Relaxed structures from a DFT study of these cases:
- the reaction Al(CF3COO)2* + CF3COOH(g) → Al(CF3COO)3* + H* (on O) at a top Al atom (originally bonded to 3 O) on bare α-Al2O3(0001)
- the reaction Al(CF3COO)3* + 3 H* (on O) → Al vacancy holding 3 H + Al(CF3COO)3(g) at a top Al atom (originally bonded to 3 O) on bare α-Al2O3(0001)
- the reaction Al* + 3 CF3COOH(g) → Al vacancy holding 3 H + Al(CF3COO)3(g) at a top Al atom (originally bonded to 3 O) on bare α-Al2O3(0001)
- the etch reaction 1/2 Al2O3(s) + 3 CF3COOH(g) → Al(CF3COO)3(g) + 1.5 H2O(g) of bulk Al2O3 (R-3c)
- a top Al atom (originally bonded to 3 O) carrying 2 CF3COO (the surface has 2 H on its O atoms) on bare α-Al2O3(0001)
- a top Al atom (originally bonded to 3 O) carrying 3 CF3COO (the surface has 3 H on its O atoms) on bare α-Al2O3(0001)

They can include metastable forms and reference structures, such as a clean host or a free molecule. Learned potentials proposed many of the starting structures, and made any amorphous part.

A slab (Al56C6F9H3O90), relaxed in r2SCAN+rVV10 with the first 35 atoms held:
164
Lattice="12.5758 0 0 -6.2879 10.891 0 0 0 27.5" pbc="T T F"
Al 0.001 0 6
Al 8.085 1.556 6
Al 3.594 3.112 6
Al -0.897 4.668 6
Al 7.187 6.224 6
Al 2.696 7.78 6
Al -1.796 9.335 6
O 11.002 0.59 6.137
O 1.299 1.069 6.137
O 3.871 1.453 6.137
O 6.511 2.146 6.137
O 9.383 2.625 6.137
O -0.621 3.009 6.137
O 2.019 3.702 6.137
O 4.892 4.181 6.137
O 7.464 4.565 6.137
O -2.472 5.258 6.137
O 0.401 5.737 6.137
O 2.972 6.121 6.137
O 5.612 6.814 6.137
O -4.091 7.293 6.137
O -1.519 7.677 6.137
O 1.121 8.369 6.137
O 3.994 8.848 6.137
O 6.565 9.233 6.137
O -3.37 9.925 6.137
O -0.498 10.404 6.137
O 2.074 10.789 6.137
Al 5.391 1.038 7.002
Al 0.899 2.594 7.002
Al 8.984 4.149 7.002
Al 4.492 5.705 7.002
Al 0.001 7.261 7.002
Al -4.491 8.817 7.002
Al 3.594 10.373 7.002
Al 2.703 0.516 7.286
Al 10.769 2.072 7.28
Al 6.291 3.628 7.279
Al 1.806 5.195 7.282
Al -2.696 6.744 7.281
Al 5.38 8.297 7.289
Al 0.902 9.853 7.29
O 4.26 0.054 8.294
O 6.781 0.554 8.267
O 9.602 0.927 8.262
O -0.209 1.624 8.29
O 2.297 2.134 8.287
O 5.109 2.477 8.261
O 7.876 3.179 8.265
O 10.405 3.683 8.291
O 0.596 4.048 8.284
O 3.352 4.707 8.292
O 5.883 5.219 8.267
O 8.7 5.617 8.284
O -1.122 6.297 8.282
O 1.393 6.777 8.288
O 4.196 7.145 8.271
O 6.985 7.853 8.281
O -3.093 8.358 8.293
O -0.282 8.711 8.278
O 2.488 9.386 8.278
O 5.009 9.879 8.286
O -4.785 10.293 8.316
Al 8.085 1.541 9.153
Al 3.645 3.086 9.17
Al -0.903 4.711 9.158
Al 7.16 6.217 9.156
Al 2.7 7.776 9.198
Al -1.77 9.334 9.192
Al 6.263 10.882 9.209
Al 0.892 2.612 9.474
Al -4.491 8.827 9.546
Al 5.395 1.027 9.622
Al 8.962 4.142 9.607
Al 4.483 5.707 9.622
Al 0.026 7.28 9.615
Al 3.571 10.337 9.624
O 8.333 0.103 10.422
O 11.208 0.442 10.428
O 6.694 2.054 10.438
O 9.222 2.519 10.406
O 4.654 4.054 10.437
O 7.477 4.812 10.441
O 5.795 6.732 10.422
O 3.865 1.671 10.465
O -2.311 5.14 10.502
O 0.19 5.62 10.49
O 2.957 6.335 10.456
O 8.321 7.228 10.524
O -1.508 7.891 10.457
O 1.308 8.264 10.488
O 3.813 8.72 10.488
O -0.703 10.29 10.48
O 1.103 1.114 10.565
O -0.588 3.207 10.572
O 2.027 3.569 10.601
O 6.63 9.438 10.558
O -3.249 9.798 10.57
Al 10.721 1.978 11.37
Al -2.651 6.775 11.414
Al 6.31 3.63 11.453
Al 1.84 5.269 11.459
Al 0.926 9.861 11.508
Al 2.75 0.549 11.586
Al 5.327 8.266 11.569
Al 8.078 1.571 11.718
Al -0.995 4.706 11.735
Al 7.12 6.199 11.713
Al 3.626 3.14 11.805
Al 2.695 7.796 11.82
Al -1.764 9.35 11.811
Al 6.211 10.877 11.882
Al 0.928 2.51 12.012
Al -4.51 8.847 12.305
O 9.611 1.091 12.457
O 7.731 3.113 12.534
O 5.987 5.111 12.468
O 6.966 0.468 12.61
O -0.448 1.602 12.576
O 2.472 2.041 12.62
O 5.14 2.704 12.625
O 3.18 4.68 12.605
O -1.311 6.205 12.631
O 1.512 6.665 12.633
O 6.8 7.727 12.602
O -2.941 8.188 12.601
O -0.265 8.905 12.647
O 2.316 9.328 12.648
O -4.779 10.501 12.628
O 4.159 -0.001 12.676
O 10.45 3.577 12.74
O 0.556 4.187 12.654
O 8.643 5.693 12.738
O 4.194 7.278 12.669
O 5.071 9.784 12.672
Al 5.441 1.077 13.052
Al -0.024 7.278 13.051
Al 4.51 5.648 13.168
Al 3.536 10.436 13.185
H -1.59 3.115 13.411
H 8.76 6.324 13.465
H 0.595 4.339 13.613
Al 8.755 3.932 13.67
O 9.137 2.344 14.811
O 7.104 4.214 14.849
O 4.99 5.02 14.849
O 9.594 0.116 14.921
F 5.851 1.636 14.932
C 5.888 4.138 14.997
O -0.732 4.373 15.048
O 9.664 4.977 14.963
F -0.184 7.089 14.956
C -1.673 5.142 15.168
C 9.241 1.247 15.369
F 4.019 2.687 15.508
C 5.317 2.807 15.604
F -2.268 7.468 15.571
C -1.337 6.564 15.716
C 8.879 1.19 16.877
F 5.704 2.648 16.852
F -0.894 6.549 16.948
F 7.781 0.429 17.041
F 8.622 2.401 17.368
F 9.871 0.646 17.586

A slab (Al56C6F9H3O90), relaxed in r2SCAN+rVV10 with the first 35 atoms held:
164
Lattice="12.5758 0 0 -6.2879 10.891 0 0 0 27.5" pbc="T T F"
Al 0.001 0 6
Al 8.085 1.556 6
Al 3.594 3.112 6
Al -0.897 4.668 6
Al 7.187 6.224 6
Al 2.696 7.78 6
Al -1.796 9.335 6
O 11.002 0.59 6.137
O 1.299 1.069 6.137
O 3.871 1.453 6.137
O 6.511 2.146 6.137
O 9.383 2.625 6.137
O -0.621 3.009 6.137
O 2.019 3.702 6.137
O 4.892 4.181 6.137
O 7.464 4.565 6.137
O -2.472 5.258 6.137
O 0.401 5.737 6.137
O 2.972 6.121 6.137
O 5.612 6.814 6.137
O -4.091 7.293 6.137
O -1.519 7.677 6.137
O 1.121 8.369 6.137
O 3.994 8.848 6.137
O 6.565 9.233 6.137
O -3.37 9.925 6.137
O -0.498 10.404 6.137
O 2.074 10.789 6.137
Al 5.391 1.038 7.002
Al 0.899 2.594 7.002
Al 8.984 4.149 7.002
Al 4.492 5.705 7.002
Al 0.001 7.261 7.002
Al -4.491 8.817 7.002
Al 3.594 10.373 7.002
Al 2.701 0.509 7.287
Al 10.772 2.073 7.279
Al 6.294 3.631 7.279
Al 1.801 5.195 7.281
Al -2.696 6.751 7.284
Al 5.387 8.296 7.283
Al 0.895 9.852 7.294
O 4.284 0.071 8.283
O 6.798 0.562 8.295
O 9.595 0.928 8.279
O -0.208 1.612 8.29
O 2.307 2.13 8.287
O 5.126 2.489 8.278
O 7.882 3.17 8.278
O 10.406 3.659 8.293
O 0.604 4.042 8.277
O 3.361 4.711 8.303
O 5.883 5.229 8.259
O 8.704 5.594 8.259
O -1.115 6.294 8.276
O 1.391 6.777 8.285
O 4.187 7.153 8.28
O 6.965 7.856 8.262
O -3.092 8.357 8.272
O -0.287 8.713 8.286
O 2.474 9.395 8.291
O 4.978 9.885 8.272
O -4.786 10.298 8.298
Al 7.19 6.234 9.116
Al 8.1 1.552 9.178
Al 3.643 3.087 9.174
Al -0.903 4.702 9.15
Al 2.674 7.777 9.194
Al -1.797 9.337 9.192
Al 6.248 10.861 9.186
Al 0.903 2.596 9.474
Al 5.41 1.02 9.62
Al 8.978 4.145 9.607
Al 4.48 5.72 9.596
Al -0.013 7.276 9.626
Al -4.482 8.843 9.623
Al 3.571 10.346 9.598
O 7.443 4.787 10.41
O 5.779 6.706 10.438
O 8.312 7.187 10.401
O 8.364 0.097 10.504
O 11.165 0.454 10.456
O 3.905 1.689 10.473
O 6.72 2.062 10.496
O 9.203 2.508 10.475
O 4.7 4.088 10.462
O -2.288 5.125 10.451
O 0.206 5.609 10.483
O 2.955 6.337 10.458
O -1.529 7.88 10.484
O 1.297 8.252 10.496
O 3.799 8.737 10.508
O 6.56 9.485 10.454
O -3.171 9.845 10.472
O -0.666 10.296 10.49
O 1.134 1.088 10.569
O -0.527 3.174 10.552
O 2.083 3.558 10.572
Al 6.309 3.674 11.371
Al 1.836 5.243 11.442
Al 10.768 1.994 11.451
Al -2.75 6.747 11.524
Al 5.368 8.27 11.492
Al 0.878 9.841 11.515
Al 2.756 0.485 11.555
Al 7.191 6.305 11.626
Al -0.995 4.697 11.703
Al 8.081 1.562 11.774
Al 3.644 3.111 11.788
Al 2.685 7.744 11.81
Al -1.803 9.321 11.783
Al 6.3 10.82 11.826
Al 0.936 2.47 12.023
H 8.805 3.531 12.42
O 10.49 3.516 12.533
O 6.796 7.794 12.507
O 9.592 1.125 12.639
O -0.398 1.513 12.576
O 2.501 2.013 12.609
O 5.212 2.739 12.621
O 0.586 4.163 12.635
O 3.222 4.671 12.561
O 8.62 5.822 12.58
O -1.325 6.169 12.623
O 1.5 6.638 12.648
O -2.952 8.241 12.62
O -4.734 10.42 12.618
O 6.959 0.493 12.663
O 7.871 3.263 12.65
O 6.17 5.149 12.661
O 4.214 7.266 12.652
O -0.284 8.891 12.658
O 2.28 9.278 12.668
O 5.135 9.751 12.652
O -2.129 10.877 12.653
Al 3.57 10.356 12.817
Al 5.404 1.075 13.044
Al -0.059 7.247 13.04
Al -4.51 8.786 13.136
Al 4.526 5.643 13.151
H -1.846 3.283 13.445
H 0.62 4.32 13.589
Al 7.786 4.904 13.826
O 4.692 4.847 14.841
O -1.09 4.17 14.944
O 9.308 4.728 14.923
O -4.845 8.549 14.924
F 5.327 1.448 14.987
O 6.705 3.811 14.972
O 7.189 6.356 14.991
F -0.392 6.848 14.959
C 5.472 3.893 15.082
C -2.027 4.947 15.053
F -2.499 7.324 15.384
C 7.193 7.52 15.409
F 3.514 2.57 15.52
C -1.632 6.367 15.583
C 4.805 2.617 15.671
F 5.155 8.223 16.337
C 6.372 7.774 16.696
F 5.14 2.417 16.927
F -1.308 6.315 16.86
F 6.207 6.654 17.402
F 6.943 8.688 17.478

A slab (Al56C6F9H3O90), relaxed in r2SCAN+rVV10 with the first 35 atoms held:
164
Lattice="12.5758 0 0 -6.2879 10.891 0 0 0 27.5" pbc="T T F"
Al 0.001 0 6
Al 8.085 1.556 6
Al 3.594 3.112 6
Al -0.897 4.668 6
Al 7.187 6.224 6
Al 2.696 7.78 6
Al -1.796 9.335 6
O 11.002 0.59 6.137
O 1.299 1.069 6.137
O 3.871 1.453 6.137
O 6.511 2.146 6.137
O 9.383 2.625 6.137
O -0.621 3.009 6.137
O 2.019 3.702 6.137
O 4.892 4.181 6.137
O 7.464 4.565 6.137
O -2.472 5.258 6.137
O 0.401 5.737 6.137
O 2.972 6.121 6.137
O 5.612 6.814 6.137
O -4.091 7.293 6.137
O -1.519 7.677 6.137
O 1.121 8.369 6.137
O 3.994 8.848 6.137
O 6.565 9.233 6.137
O -3.37 9.925 6.137
O -0.498 10.404 6.137
O 2.074 10.789 6.137
Al 5.391 1.038 7.002
Al 0.899 2.594 7.002
Al 8.984 4.149 7.002
Al 4.492 5.705 7.002
Al 0.001 7.261 7.002
Al -4.491 8.817 7.002
Al 3.594 10.373 7.002
Al 2.701 0.513 7.285
Al 10.769 2.072 7.278
Al 6.292 3.629 7.279
Al 1.807 5.195 7.281
Al -2.698 6.748 7.283
Al 5.384 8.295 7.288
Al 0.9 9.854 7.288
O 4.268 0.065 8.281
O 6.784 0.557 8.265
O 9.6 0.927 8.26
O -0.208 1.621 8.293
O 2.299 2.133 8.288
O 5.113 2.483 8.261
O 7.879 3.177 8.264
O 10.411 3.678 8.296
O 0.596 4.046 8.288
O 3.354 4.71 8.291
O 5.887 5.224 8.272
O 8.707 5.607 8.28
O -1.12 6.297 8.285
O 1.391 6.776 8.289
O 4.197 7.145 8.274
O 6.984 7.855 8.284
O -3.094 8.353 8.292
O -0.286 8.712 8.28
O 2.482 9.386 8.278
O 4.995 9.878 8.274
O -4.784 10.294 8.312
Al 8.086 1.541 9.152
Al 3.648 3.091 9.168
Al -0.902 4.712 9.158
Al 7.178 6.225 9.155
Al 2.698 7.777 9.195
Al -1.788 9.347 9.181
Al 6.254 10.859 9.189
Al 0.898 2.602 9.47
Al 5.4 1.03 9.615
Al 8.962 4.138 9.606
Al 4.496 5.713 9.618
Al 0.017 7.286 9.61
Al -4.49 8.829 9.609
Al 3.566 10.338 9.618
O 8.333 0.102 10.422
O 11.201 0.448 10.417
O 6.695 2.053 10.438
O 9.224 2.516 10.407
O 4.654 4.06 10.44
O 7.475 4.801 10.441
O 5.801 6.742 10.434
O 3.872 1.676 10.461
O -2.306 5.129 10.508
O 0.19 5.618 10.492
O 2.962 6.337 10.454
O 8.32 7.183 10.5
O -1.512 7.888 10.463
O 1.305 8.257 10.491
O 3.808 8.722 10.486
O 6.587 9.462 10.518
O -3.198 9.832 10.512
O -0.686 10.295 10.472
O 1.111 1.103 10.576
O -0.566 3.198 10.597
O 2.038 3.566 10.588
Al 10.722 1.967 11.363
Al 6.312 3.631 11.448
Al 1.84 5.268 11.425
Al -2.668 6.774 11.406
Al 5.339 8.274 11.541
Al 0.925 9.863 11.501
Al 2.756 0.532 11.551
Al 8.079 1.569 11.717
Al -0.996 4.702 11.748
Al 7.137 6.198 11.706
Al 3.622 3.134 11.799
Al 2.695 7.792 11.82
Al -1.772 9.361 11.772
Al 6.217 10.854 11.841
Al 0.922 2.491 12.002
O 9.613 1.082 12.455
O 7.728 3.109 12.536
O 5.994 5.115 12.464
O 6.967 0.467 12.61
O -0.445 1.575 12.577
O 2.469 2.027 12.61
O 5.136 2.705 12.625
O 3.167 4.677 12.605
O -1.318 6.198 12.636
O 1.498 6.653 12.639
O 6.806 7.718 12.636
O -2.934 8.204 12.593
O -0.275 8.919 12.631
O 2.314 9.322 12.647
O -4.779 10.489 12.644
O 10.456 3.555 12.733
O 0.565 4.17 12.668
O 4.2 7.279 12.66
O 5.085 9.774 12.67
O -2.138 10.886 12.671
O 8.643 5.686 12.76
Al -4.502 8.831 12.778
Al 5.436 1.074 13.035
Al -0.043 7.293 13.022
Al 4.511 5.646 13.152
Al 3.543 10.424 13.176
H -1.606 3.039 13.378
H 0.871 4.415 13.548
H 8.719 6.306 13.514
Al 8.749 3.928 13.67
O 9.096 2.303 14.797
O 4.981 5.02 14.84
O 9.6 0.087 14.918
F 5.857 1.645 14.931
O 7.103 4.232 14.851
C 5.886 4.145 14.993
O -2.736 4.741 14.969
F -0.357 7.219 14.957
O -3.147 6.955 15.124
C -2.458 5.954 15.205
C 9.224 1.214 15.361
F 4.025 2.687 15.514
F -0.195 5.107 15.515
C 5.327 2.809 15.6
C -0.992 6.147 15.704
F 5.718 2.658 16.849
C 8.865 1.162 16.87
F -0.915 6.544 16.949
F 7.744 0.438 17.036
F 8.65 2.379 17.367
F 9.842 0.584 17.576

A slab (Al56C6F9H3O90), relaxed in r2SCAN+rVV10 with the first 35 atoms held:
164
Lattice="12.5758 0 0 -6.2879 10.891 0 0 0 27.5" pbc="T T F"
Al 0.001 0 6
Al 8.085 1.556 6
Al 3.594 3.112 6
Al -0.897 4.668 6
Al 7.187 6.224 6
Al 2.696 7.78 6
Al -1.796 9.335 6
O 11.002 0.59 6.137
O 1.299 1.069 6.137
O 3.871 1.453 6.137
O 6.511 2.146 6.137
O 9.383 2.625 6.137
O -0.621 3.009 6.137
O 2.019 3.702 6.137
O 4.892 4.181 6.137
O 7.464 4.565 6.137
O -2.472 5.258 6.137
O 0.401 5.737 6.137
O 2.972 6.121 6.137
O 5.612 6.814 6.137
O -4.091 7.293 6.137
O -1.519 7.677 6.137
O 1.121 8.369 6.137
O 3.994 8.848 6.137
O 6.565 9.233 6.137
O -3.37 9.925 6.137
O -0.498 10.404 6.137
O 2.074 10.789 6.137
Al 5.391 1.038 7.002
Al 0.899 2.594 7.002
Al 8.984 4.149 7.002
Al 4.492 5.705 7.002
Al 0.001 7.261 7.002
Al -4.491 8.817 7.002
Al 3.594 10.373 7.002
Al 2.704 0.517 7.289
Al 10.769 2.074 7.281
Al 6.29 3.627 7.281
Al 1.806 5.194 7.282
Al -2.696 6.743 7.281
Al 5.381 8.297 7.287
Al 0.901 9.854 7.287
O 4.259 0.052 8.295
O 6.784 0.55 8.266
O 9.604 0.929 8.261
O -0.214 1.624 8.294
O 2.292 2.133 8.288
O 5.106 2.476 8.261
O 7.881 3.179 8.268
O 10.403 3.681 8.298
O 0.592 4.046 8.287
O 3.35 4.706 8.292
O 5.882 5.219 8.265
O 8.701 5.62 8.282
O -1.123 6.295 8.282
O 1.392 6.774 8.283
O 4.196 7.146 8.268
O 6.987 7.856 8.28
O -3.091 8.363 8.295
O -0.28 8.708 8.274
O 2.49 9.387 8.272
O 5.011 9.884 8.29
O -4.784 10.296 8.319
Al 12.552 0 9.218
Al 8.084 1.538 9.151
Al 3.639 3.081 9.177
Al -0.907 4.709 9.166
Al 7.161 6.217 9.151
Al 2.698 7.776 9.184
Al -1.762 9.332 9.197
Al 0.887 2.611 9.479
Al -4.483 8.836 9.537
Al 5.39 1.031 9.634
Al 8.959 4.138 9.616
Al 4.481 5.701 9.618
Al 0.023 7.271 9.611
Al 3.581 10.341 9.608
O 8.36 0.103 10.424
O 6.703 2.058 10.419
O 9.227 2.511 10.431
O 4.647 4.052 10.435
O 7.475 4.822 10.437
O 2.952 6.331 10.45
O 5.794 6.736 10.409
O 11.194 0.444 10.453
O 3.855 1.669 10.464
O -2.317 5.139 10.507
O 0.184 5.616 10.491
O 8.324 7.244 10.526
O -1.502 7.89 10.455
O 1.308 8.26 10.469
O 3.816 8.725 10.479
O -0.703 10.284 10.471
O 1.091 1.112 10.571
O -0.596 3.204 10.588
O 2.021 3.565 10.605
O 6.636 9.442 10.557
O -3.248 9.8 10.595
Al 10.718 1.986 11.421
Al -2.641 6.785 11.41
Al 6.284 3.625 11.454
Al 1.835 5.254 11.46
Al 5.335 8.257 11.545
Al 0.913 9.86 11.472
Al 2.788 0.556 11.632
Al 8.073 1.591 11.707
Al 7.112 6.2 11.705
Al 3.635 3.132 11.828
Al -1.014 4.694 11.75
Al 2.688 7.769 11.787
Al -1.754 9.375 11.841
Al 6.242 10.886 11.878
Al 0.924 2.512 12.013
Al -4.497 8.846 12.253
O 6.981 0.452 12.548
O 7.711 3.141 12.517
O 5.971 5.115 12.453
O 9.589 1.107 12.555
O -0.445 1.594 12.591
O 2.464 2.047 12.633
O 5.145 2.677 12.606
O 3.184 4.682 12.612
O -1.317 6.199 12.637
O 1.511 6.656 12.624
O 4.191 7.294 12.642
O 6.803 7.735 12.585
O -2.932 8.194 12.605
O -0.253 8.897 12.642
O 2.295 9.296 12.62
O -4.759 10.495 12.633
O 4.216 0.031 12.711
O 0.551 4.186 12.657
O 8.64 5.73 12.74
O 5.098 9.781 12.668
O 10.412 3.569 12.759
Al -0.024 7.268 13.042
Al 3.537 10.379 13.037
Al 5.519 1.105 13.195
Al 4.509 5.669 13.164
H 8.751 6.391 13.441
H -1.636 3.159 13.469
H 0.597 4.33 13.618
Al 8.611 4.036 13.699
O 6.389 1.554 14.834
O 7.136 4.694 14.827
O 8.508 2.378 14.879
O 4.966 5.35 14.91
F -0.176 7.057 14.949
F 3.132 10.673 14.943
C 7.64 1.508 15.005
O -0.693 4.341 15.039
O 9.692 4.892 14.989
C -1.648 5.091 15.163
C 6.018 4.787 15.339
F 1.082 10.029 15.408
F -2.275 7.417 15.518
C 8.173 0.157 15.581
C -1.336 6.526 15.691
F 8.499 0.272 16.85
F 4.766 3.381 16.793
C 5.825 4.194 16.759
F -0.918 6.532 16.934
F 6.898 3.504 17.157
F 5.621 5.187 17.637

A slab (Al56C6F9H3O90), relaxed in r2SCAN+rVV10 with the first 35 atoms held:
164
Lattice="12.5758 0 0 -6.2879 10.891 0 0 0 27.5" pbc="T T F"
Al 0.001 0 6
Al 8.085 1.556 6
Al 3.594 3.112 6
Al -0.897 4.668 6
Al 7.187 6.224 6
Al 2.696 7.78 6
Al -1.796 9.335 6
O 11.002 0.59 6.137
O 1.299 1.069 6.137
O 3.871 1.453 6.137
O 6.511 2.146 6.137
O 9.383 2.625 6.137
O -0.621 3.009 6.137
O 2.019 3.702 6.137
O 4.892 4.181 6.137
O 7.464 4.565 6.137
O -2.472 5.258 6.137
O 0.401 5.737 6.137
O 2.972 6.121 6.137
O 5.612 6.814 6.137
O -4.091 7.293 6.137
O -1.519 7.677 6.137
O 1.121 8.369 6.137
O 3.994 8.848 6.137
O 6.565 9.233 6.137
O -3.37 9.925 6.137
O -0.498 10.404 6.137
O 2.074 10.789 6.137
Al 5.391 1.038 7.002
Al 0.899 2.594 7.002
Al 8.984 4.149 7.002
Al 4.492 5.705 7.002
Al 0.001 7.261 7.002
Al -4.491 8.817 7.002
Al 3.594 10.373 7.002
Al 2.693 0.515 7.286
Al 10.784 2.073 7.281
Al 6.286 3.63 7.278
Al 1.799 5.187 7.283
Al -2.694 6.746 7.283
Al 5.39 8.302 7.284
Al 0.897 9.852 7.278
O 4.278 0.073 8.275
O 6.793 0.562 8.27
O 9.598 0.937 8.27
O -0.213 1.619 8.288
O 2.299 2.113 8.29
O 5.101 2.491 8.285
O 7.869 3.184 8.287
O 10.387 3.675 8.29
O 0.615 4.042 8.282
O 3.378 4.724 8.291
O 5.896 5.22 8.289
O 8.695 5.595 8.284
O -1.114 6.281 8.276
O 1.401 6.785 8.273
O 4.205 7.154 8.28
O 6.971 7.844 8.286
O -3.094 8.334 8.282
O -0.286 8.712 8.264
O 2.478 9.398 8.273
O 4.99 9.899 8.271
O -4.782 10.275 8.28
Al 8.093 1.549 9.138
Al 3.584 3.097 9.181
Al -0.887 4.676 9.169
Al 7.186 6.236 9.154
Al 2.692 7.784 9.17
Al -1.795 9.342 9.165
Al 6.286 10.882 9.184
Al 5.378 1.015 9.6
Al 0.895 2.592 9.582
Al 9.003 4.154 9.603
Al 4.467 5.723 9.599
Al 0.014 7.263 9.574
Al -4.489 8.825 9.634
Al 3.595 10.362 9.58
O 6.7 2.045 10.432
O -1.494 7.895 10.434
O -3.176 9.838 10.433
O -0.68 10.294 10.447
O 8.366 0.106 10.452
O 11.169 0.477 10.469
O 1.119 1.003 10.514
O 3.914 1.694 10.52
O 9.181 2.52 10.469
O -0.635 3.221 10.475
O 2.186 3.579 10.503
O 4.714 4.072 10.472
O 7.486 4.797 10.515
O -2.321 5.159 10.503
O 0.207 5.637 10.466
O 2.953 6.332 10.455
O 5.789 6.673 10.474
O 8.307 7.132 10.48
O 1.289 8.262 10.468
O 3.806 8.756 10.461
O 6.553 9.454 10.451
Al 6.298 3.626 11.206
Al 10.764 2.045 11.422
Al -2.647 6.824 11.385
Al 2.701 0.487 11.516
Al 1.803 5.188 11.481
Al 5.404 8.309 11.486
Al 0.865 9.859 11.461
Al 8.081 1.519 11.703
Al -0.94 4.679 11.743
Al 7.128 6.256 11.738
Al 2.688 7.786 11.736
Al 3.647 3.111 11.795
Al -1.84 9.348 11.753
Al -6.26 10.866 11.789
O -2.99 8.223 12.517
O 6.934 0.482 12.561
O 9.582 1.146 12.618
O -0.414 1.549 12.614
O 7.717 3.167 12.574
H 8.614 3.584 12.558
O 10.431 3.565 12.58
O 0.584 4.243 12.618
O 3.24 4.649 12.602
O -1.327 6.209 12.576
O 1.561 6.674 12.623
O 4.211 7.378 12.565
O 6.804 7.762 12.569
O -0.304 8.922 12.615
O 2.274 9.314 12.606
O 5.153 9.796 12.634
O -4.753 10.424 12.606
O -2.187 10.871 12.602
O 2.529 2.015 12.666
Al 0.933 2.582 12.663
O 6.011 5.077 12.713
O 5.287 2.696 12.767
Al -0.018 7.267 12.799
Al 3.576 10.372 12.794
O 8.628 5.836 12.935
Al 4.406 5.797 13.125
Al 5.384 0.933 13.151
Al -4.495 8.8 13.243
H 10.639 3.278 13.474
Al 6.506 3.702 13.892
C 8.598 5.582 14.173
O 7.741 4.857 14.726
F -2.135 7.055 14.93
O -4.434 8.478 14.942
O 5.612 0.766 14.965
O 7.203 2.332 15.023
O 4.277 5.894 14.956
F -1.976 4.908 15.165
C -2.835 5.967 15.174
O 5.28 3.934 15.306
C 6.665 1.282 15.417
H 7.369 8.644 15.482
C 4.583 4.905 15.66
F 2.104 10.677 15.879
F -3.339 6.052 16.397
C 7.427 0.496 16.503
F 2.683 4.665 17.013
C 4.002 4.884 17.09
F 0.35 10.543 17.151
F 8.009 1.311 17.377
F 4.206 6.057 17.687
F 4.552 3.923 17.824
